Computed properties of Au2MnGeS4 (I-4)

Au2MnGeS4 was derived from Ag2MnGeS4 (I-4; itself a constructed crystal) by replacing Ag by Au.

How was it computed?
The geometry is from r2SCAN (our DFT code, 500 eV cutoff) under symmetry constraints. Values from the hybrid HSE06 (our DFT code) and PBEsol (our DFT code) follow a separate relaxation.

Computing times, on virtual CPUs of a shared AMD EPYC server
Method | k-points | One run
r2SCAN (our DFT code) | 5×5×3 | 83 s on 2 CPUs
PBEsol (our DFT code) | 5×5×3 | 94 s on 1 CPU
r2SCAN+rVV10 (our DFT code) | 5×5×3 | 48 s on 2 CPUs
HLE17 (VASP) | 5×5×3 | not given
HSE06 (our DFT code) | 3×3×2 | 1.9 min on 2 CPUs
HISS (our DFT code) | 3×3×2 | 1.9 min on 2 CPUs
PBEsol+DMFT (w2dynamics) | 6×6×6 | not given
One run is the wall time to compute the 16-atom cell from scratch, at fixed geometry with those k-points, plus any analysis of its bands, orbitals and charges, which differs between methods. Semilocal runs correct the energies, forces and stresses of HSE06 (our DFT code) and HISS (our DFT code) for a coarse k-mesh, and a single run's time leaves them out. DMFT's k-points and times are for primitive cells, which can have fewer atoms, and one run covers its bands and all the iterations of its loop.

A machine-learned potential finds that this structure, once disturbed, distorts and gains at least 63 meV per atom. The formation energy's elemental references include antiferromagnetic fcc Mn and the S8 molecule. The HSE06 k-mesh is coarse, which can put its gap about 0.05 eV off. Bulk Au2MnGeS4 was computed with one antiparallel order, which can lower its symmetry. At its relaxed geometry under PBEsol, the parallel order ends about 40 meV per magnetic atom higher, and no other order was tried.

Where are the atoms?
{"space_group": "I-4 (No. 82)", "abc_angstrom": [5.62, 5.62, 10.949], "angles": [90, 90, 90], "sites": [["S", "8g", 0.2634, 0.2226, 0.3697], ["Mn", "2b", 0, 0, 0.5], ["Ge", "2d", 0.5, 0, 0.25], ["Au", "2a", 0, 0, 0], ["Au", "2c", 0, 0.5, 0.25]]}

What is known of its stability?
At 0 K, r2SCAN finds it unstable, with imaginary vibration at the zone centre (down to 38i cm⁻¹).

What does the calculation predict?
Band gap (eV): r2SCAN gives 0.63, HSE06 gives 1.29, PBEsol gives 0.18
Formation energy (eV/atom): r2SCAN gives −0.365, HSE06 gives −0.377, PBEsol gives −0.190
Volume per atom (Å³): r2SCAN gives 21.61, HSE06 gives 21.91, PBEsol gives 20.80
Harmonic-mean electron mass (m_e): r2SCAN gives 0.156, HSE06 gives 0.180

In r2SCAN the gap is direct. The hybrid HISS in our DFT code disagrees on the band gap, giving 1.81 eV. Dynamical mean-field theory (PBEsol+DMFT in w2dynamics; U = 6 eV and J = 0.76 eV on Mn d; a static U of 3 eV on S p) describes the paramagnet at 600 K. Such results depend on U and J, and a gap is typically 0.6 eV off. The paramagnet is an insulator, whose gap is set by a wide band with few states. It has a gap of about 0.7 eV and unscreened d moments of up to 4.7 μB.